Relaxed surfaces of FeCo6Al5 (Cmmm)

Miller indices refer to the conventional cell with roughly a = 4.0 Å, b = 12.1 Å, c = 5.7 Å. A slab's termination, or an adsorbate's site, needn't be the most stable one. Unless it was free, the lattice is the bulk crystal's, which may come from another functional.

A (010) slab with OH added as an adsorbate (Al40Co48Fe8HO, net moment 0.3 μB), relaxed in RPBE with the first 48 atoms held:
98
Lattice="8.1646 0 0 0 11.4144 0 0 0 24.3709" pbc="T T F"
Al 0 2.854 5.747
Al 4.082 2.854 5.747
Al 0 8.561 5.747
Al 4.082 8.561 5.747
Al 0 0 5.798
Al 4.082 0 5.798
Al 0 5.707 5.798
Al 4.082 5.707 5.798
Co 2.041 1.422 5.901
Co 6.123 1.422 5.901
Co 2.041 4.285 5.901
Co 6.123 4.285 5.901
Co 2.041 7.13 5.901
Co 6.123 7.13 5.901
Co 2.041 9.992 5.901
Co 6.123 9.992 5.901
Fe 2.041 0 7.833
Fe 6.123 0 7.833
Fe 2.041 5.707 7.833
Fe 6.123 5.707 7.833
Co 0 1.417 7.889
Co 4.082 1.417 7.889
Al 2.041 2.854 7.877
Al 6.123 2.854 7.877
Co 0 4.29 7.889
Co 4.082 4.29 7.889
Co 0 7.124 7.889
Co 4.082 7.124 7.889
Al 2.041 8.561 7.877
Al 6.123 8.561 7.877
Co 0 9.998 7.889
Co 4.082 9.998 7.889
Al 0 0 9.903
Al 4.082 0 9.903
Co 2.041 1.418 9.906
Co 6.123 1.418 9.906
Al 0 2.854 9.926
Al 4.082 2.854 9.926
Co 2.041 4.29 9.906
Co 6.123 4.29 9.906
Al 0 5.707 9.903
Al 4.082 5.707 9.903
Co 2.041 7.125 9.906
Co 6.123 7.125 9.906
Al 0 8.561 9.926
Al 4.082 8.561 9.926
Co 2.041 9.997 9.906
Co 6.123 9.997 9.906
Al 6.129 2.854 11.947
Al 2.046 8.565 11.945
Al 6.128 8.561 11.939
Al 2.046 0.007 11.983
Al 6.129 0.002 11.969
Co 0.009 1.42 11.963
Co 4.087 1.418 11.966
Al 2.046 2.848 11.958
Co 0.006 4.289 11.963
Co 4.085 4.291 11.96
Al 2.045 5.708 11.967
Al 6.128 5.71 11.962
Co 0.006 7.127 11.954
Co 4.086 7.126 11.957
Co 0.006 10 11.96
Co 4.085 9.999 11.96
Fe 4.091 -0.001 14.037
Co 6.139 1.418 13.98
Al 0.006 2.857 13.994
Al 4.092 2.86 13.985
Co 2.048 4.297 13.983
Co 6.13 4.305 13.975
Fe 0.009 5.717 14.024
Fe 4.086 5.713 14.027
Co 2.047 7.128 13.982
Co 6.13 7.128 13.975
Al 0.008 8.555 13.975
Al 4.087 8.559 13.983
Co 2.05 9.994 13.988
Co 6.13 9.986 13.971
Fe 0.008 11.411 14.04
Co 2.047 1.417 14.052
Co 4.162 1.426 15.938
Co 0.004 4.313 15.947
Co 0 9.959 15.941
Co 8.101 1.427 15.962
Co 4.084 4.293 15.959
Co 0.006 7.136 15.963
Co 4.086 7.133 15.962
Co 4.079 9.978 15.956
Al 6.131 2.89 16.115
Al 2.048 5.715 16.079
Al 6.124 5.72 16.071
Al 2.046 8.557 16.139
Al 6.122 8.554 16.124
Al 2.049 11.38 16.124
Al 6.131 11.378 16.054
Al 2.052 2.878 16.166
O 1.673 1.389 17.438
H 1.438 1.394 18.385

A (010) slab with OH added as an adsorbate (Al40Co48Fe8HO, net moment 0.4 μB), relaxed in RPBE with the first 48 atoms held:
98
Lattice="8.1646 0 0 0 11.4144 0 0 0 24.3709" pbc="T T F"
Al 0 2.854 5.747
Al 4.082 2.854 5.747
Al 0 8.561 5.747
Al 4.082 8.561 5.747
Al 0 0 5.798
Al 4.082 0 5.798
Al 0 5.707 5.798
Al 4.082 5.707 5.798
Co 2.041 1.422 5.901
Co 6.123 1.422 5.901
Co 2.041 4.285 5.901
Co 6.123 4.285 5.901
Co 2.041 7.13 5.901
Co 6.123 7.13 5.901
Co 2.041 9.992 5.901
Co 6.123 9.992 5.901
Fe 2.041 0 7.833
Fe 6.123 0 7.833
Fe 2.041 5.707 7.833
Fe 6.123 5.707 7.833
Co 0 1.417 7.889
Co 4.082 1.417 7.889
Al 2.041 2.854 7.877
Al 6.123 2.854 7.877
Co 0 4.29 7.889
Co 4.082 4.29 7.889
Co 0 7.124 7.889
Co 4.082 7.124 7.889
Al 2.041 8.561 7.877
Al 6.123 8.561 7.877
Co 0 9.998 7.889
Co 4.082 9.998 7.889
Al 0 0 9.903
Al 4.082 0 9.903
Co 2.041 1.418 9.906
Co 6.123 1.418 9.906
Al 0 2.854 9.926
Al 4.082 2.854 9.926
Co 2.041 4.29 9.906
Co 6.123 4.29 9.906
Al 0 5.707 9.903
Al 4.082 5.707 9.903
Co 2.041 7.125 9.906
Co 6.123 7.125 9.906
Al 0 8.561 9.926
Al 4.082 8.561 9.926
Co 2.041 9.997 9.906
Co 6.123 9.997 9.906
Al 2.041 2.856 11.945
Al 6.123 2.853 11.94
Al 6.123 8.559 11.947
Al 2.041 0 11.968
Al 6.123 0 11.963
Co 0.001 1.418 11.955
Co 4.082 1.418 11.955
Co 0.002 4.292 11.962
Co 4.081 4.292 11.962
Al 2.041 5.714 11.985
Al 6.123 5.708 11.968
Co 0.003 7.125 11.964
Co 4.079 7.125 11.964
Al 2.041 8.554 11.96
Co 0.002 9.996 11.963
Co 4.081 9.996 11.963
Fe 0.002 0.004 14.026
Fe 4.08 0.004 14.026
Co 2.041 1.418 13.984
Co 6.123 1.418 13.975
Al 0.001 2.847 13.979
Al 4.081 2.847 13.979
Co 2.041 4.283 13.987
Co 6.123 4.278 13.972
Fe 4.085 5.706 14.042
Fe 8.162 5.706 14.042
Co 6.123 7.119 13.974
Al 4.084 8.562 13.992
Al 8.163 8.562 13.992
Co 2.041 10.003 13.985
Co 6.123 10.007 13.977
Co 2.041 7.122 14.056
Co 0 4.256 15.949
Co 4.082 4.256 15.949
Co 0.001 1.423 15.961
Co 4.081 1.423 15.961
Co 4.154 7.13 15.956
Co 8.093 7.13 15.956
Co 0.002 10.007 15.956
Co 4.081 10.007 15.956
Al 2.041 0.006 16.082
Al 6.123 0.01 16.071
Al 2.041 2.845 16.14
Al 6.123 2.841 16.124
Al 2.041 5.661 16.121
Al 6.123 5.667 16.06
Al 6.123 8.594 16.121
Al 2.041 8.586 16.173
O 2.041 7.082 17.462
H 2.041 7.061 18.437

A (010) slab with OH added as an adsorbate (Al40Co48Fe8HO, net moment 0.5 μB), relaxed in RPBE with the first 48 atoms held:
98
Lattice="8.1646 0 0 0 11.4144 0 0 0 24.3709" pbc="T T F"
Al 0 2.854 5.747
Al 4.082 2.854 5.747
Al 0 8.561 5.747
Al 4.082 8.561 5.747
Al 0 0 5.798
Al 4.082 0 5.798
Al 0 5.707 5.798
Al 4.082 5.707 5.798
Co 2.041 1.422 5.901
Co 6.123 1.422 5.901
Co 2.041 4.285 5.901
Co 6.123 4.285 5.901
Co 2.041 7.13 5.901
Co 6.123 7.13 5.901
Co 2.041 9.992 5.901
Co 6.123 9.992 5.901
Fe 2.041 0 7.833
Fe 6.123 0 7.833
Fe 2.041 5.707 7.833
Fe 6.123 5.707 7.833
Co 0 1.417 7.889
Co 4.082 1.417 7.889
Al 2.041 2.854 7.877
Al 6.123 2.854 7.877
Co 0 4.29 7.889
Co 4.082 4.29 7.889
Co 0 7.124 7.889
Co 4.082 7.124 7.889
Al 2.041 8.561 7.877
Al 6.123 8.561 7.877
Co 0 9.998 7.889
Co 4.082 9.998 7.889
Al 0 0 9.903
Al 4.082 0 9.903
Co 2.041 1.418 9.906
Co 6.123 1.418 9.906
Al 0 2.854 9.926
Al 4.082 2.854 9.926
Co 2.041 4.29 9.906
Co 6.123 4.29 9.906
Al 0 5.707 9.903
Al 4.082 5.707 9.903
Co 2.041 7.125 9.906
Co 6.123 7.125 9.906
Al 0 8.561 9.926
Al 4.082 8.561 9.926
Co 2.041 9.997 9.906
Co 6.123 9.997 9.906
Al 2.04 2.851 11.938
Al 6.125 2.855 11.942
Al 6.126 8.56 11.946
Al 6.123 0.003 11.961
Co 0.001 1.419 11.954
Co 4.081 1.418 11.956
Co 0.003 4.297 11.968
Co 4.081 4.289 11.956
Al 2.043 5.716 11.978
Al 6.126 5.707 11.968
Co 0.002 7.123 11.968
Co 4.088 7.125 11.968
Al 2.04 8.56 11.955
Co 4.08 9.996 11.961
Co 8.164 9.994 11.962
Al 2.04 11.407 11.976
Fe 4.076 0.004 14.022
Fe 8.16 0.008 14.019
Co 2.038 1.418 13.979
Co 6.119 1.42 13.975
Al 8.163 2.848 13.984
Al 4.082 2.851 13.983
Co 2.039 4.277 13.966
Co 6.127 4.288 13.978
Fe 4.085 5.695 14.022
Co 2.043 7.138 14.026
Co 6.14 7.122 13.989
Al 4.089 8.565 13.986
Al 8.163 8.553 13.995
Co 2.033 9.982 14.01
Co 6.12 10.008 13.968
Fe 0.002 5.711 14.051
Co 4.092 7.1 15.931
Co 8.113 10.035 15.912
Co 4.08 1.425 15.959
Co 8.162 1.424 15.966
Co 0.007 4.262 15.962
Co 4.093 4.275 15.956
Al 2.052 5.664 16.026
Co 8.114 7.174 16.016
Co 4.069 10.018 15.954
Al 2.032 0.005 16.074
Al 6.106 0.015 16.073
Al 2.046 2.845 16.124
Al 6.12 2.85 16.123
Al 6.134 5.702 16.067
Al 6.067 8.58 16.09
Al 2.122 8.568 16.236
O 1.097 7.84 17.62
H 0.579 8.428 18.196
